Relaxed structures from a DFT study of these cases:
- solid Zr(C4H9Se)2(C5H5)2 (C4H9Se has SMILES CC(C)(C)[Se-]); molecular crystal, 4 formula units per primitive cell
- gaseous Zr(C4H9Se)2(C5H5)2 (C4H9Se has SMILES CC(C)(C)[Se-]); 4 formula units per primitive cell

They can include metastable forms, forms that only their symmetry keeps from distorting, and reference structures, such as a clean host or a free molecule. Many lattices were held, and may come from another functional.

The crystal (Zr(C4H9Se)2(C5H5)2), relaxed in rev-vdW-DF2 with the lattice free:
{"group": "P4_12_12", "cell": {"a": 10.004, "c": 19.27}, "sites": [["C", "8b", 0.0001, 0.759, 0.7416], ["C", "8b", 0.0324, 0.6207, 0.744], ["C", "8b", 0.0479, 0.8112, 0.6773], ["C", "8b", 0.0875, 0.3977, 0.4322], ["C", "8b", 0.0935, 0.8442, 0.4625], ["C", "8b", 0.1107, 0.7054, 0.6409], ["C", "8b", 0.1161, 0.7965, 0.0883], ["C", "8b", 0.159, 0.3393, 0.8135], ["C", "8b", 0.1745, 0.8224, 0.1603], ["H", "8b", 0.0059, 0.1265, 0.9431], ["H", "8b", 0.0084, 0.553, 0.7863], ["H", "8b", 0.0106, 0.641, 0.9179], ["H", "8b", 0.039, 0.9139, 0.659], ["H", "8b", 0.0546, 0.1856, 0.2812], ["H", "8b", 0.0793, 0.3779, 0.8476], ["H", "8b", 0.0812, 0.8587, 0.3181], ["H", "8b", 0.0937, 0.7345, 0.4694], ["H", "8b", 0.1077, 0.8919, 0.9866], ["H", "8b", 0.1313, 0.6383, 0.0097], ["H", "8b", 0.1459, 0.7427, 0.1969], ["H", "8b", 0.1545, 0.2291, 0.8156], ["H", "8b", 0.1569, 0.7135, 0.5901], ["H", "8b", 0.1756, 0.715, 0.3431], ["Se", "8b", 0.0855, 0.1916, 0.603], ["Zr", "4a", 0.2481, 0.7519, 0.75]]}

A free molecule (18 C, 28 H, 2 Se and 1 Zr atoms), relaxed in rev-vdW-DF2:
49
pbc="F F F"
H 2.035 0.124 3.572
H 2.478 0.177 1.845
H 0.927 -0.53 2.327
H 2.569 2.647 3.579
H 1.644 3.751 2.522
H 2.852 2.646 1.815
H 0.399 1.861 4.511
H -0.816 1.054 3.503
H -0.59 2.822 3.38
H 3.644 -0.81 -1.725
H 2.979 -0.836 -0.07
H 2.193 0.153 -1.313
H 3.524 -3.383 -1.598
H 1.946 -4.185 -1.354
H 2.722 -3.319 -0.003
H 2.531 -2.215 -3.559
H 1.165 -1.096 -3.389
H 0.89 -2.858 -3.282
H -1.045 -1.003 -3.393
H -3.528 -0.201 -2.761
H 0.664 1.014 -2.778
H -3.369 2.306 -1.747
H -0.783 3.047 -1.778
H -2.574 1.44 2.217
H -4.33 1.15 0.205
H -1.309 -0.937 2.568
H -4.157 -1.398 -0.7
H -2.304 -2.675 0.774
Se 0.269 1.97 0.572
Se 0.119 -2.017 -0.446
C 1.64 0.277 2.55
C 2.079 2.743 2.593
C -0.071 1.86 3.511
C 2.708 -0.802 -1.136
C 2.546 -3.301 -1.089
C 1.581 -2.042 -3.02
C 1.008 1.66 2.451
C 1.856 -2.005 -1.52
C -1.308 -0.039 -2.971
C -2.619 0.379 -2.622
C -0.414 1.016 -2.646
C -2.537 1.698 -2.092
C -1.177 2.091 -2.113
C -2.744 0.528 1.654
C -3.66 0.38 0.58
C -2.081 -0.715 1.835
C -3.572 -0.96 0.105
C -2.601 -1.635 0.885
Zr -1.38 0.167 -0.449

A free molecule (18 C, 28 H, 2 Se and 1 Zr atoms), relaxed in rev-vdW-DF2:
49
pbc="F F F"
H 1.703 -3.619 -0.253
H 2.346 -1.968 -0.05
H 0.711 -2.2 -0.713
H 2.297 -3.988 2.227
H 1.561 -2.948 3.479
H 2.818 -2.289 2.401
H 0.001 -4.532 1.434
H -1.085 -3.284 0.795
H -0.802 -3.405 2.558
H 2.142 2.19 -0.468
H 3.553 1.464 -1.261
H 2.423 0.439 -0.329
H 3.361 0.243 -3.409
H 1.763 -0.265 -4.024
H 2.409 -0.982 -2.525
H 2.643 2.685 -3.395
H 1.132 3.169 -2.581
H 1.063 2.184 -4.062
H 0.228 3.359 -0.576
H -2.428 3.572 -0.243
H 1.27 2.264 1.673
H -3.038 2.666 2.231
H -0.75 1.834 3.399
H -2.569 -1.921 1.683
H -3.917 0.353 2.122
H -2.024 -2.074 -0.972
H -4.243 1.614 -0.255
H -3.076 0.102 -2.156
Se 0.427 -0.637 1.962
Se -0.204 0.421 -1.964
C 1.435 -2.582 0.023
C 1.95 -2.963 2.45
C -0.331 -3.486 1.566
C 2.489 1.3 -1.009
C 2.339 -0.053 -3.11
C 1.622 2.35 -3.129
C 0.874 -2.561 1.44
C 1.702 1.074 -2.294
C -0.319 3.064 0.313
C -1.727 3.172 0.486
C 0.225 2.496 1.49
C -2.045 2.696 1.788
C -0.845 2.263 2.404
C -2.851 -1.202 0.921
C -3.554 0.01 1.156
C -2.568 -1.281 -0.466
C -3.73 0.668 -0.095
C -3.119 -0.126 -1.095
Zr -1.263 0.714 0.433
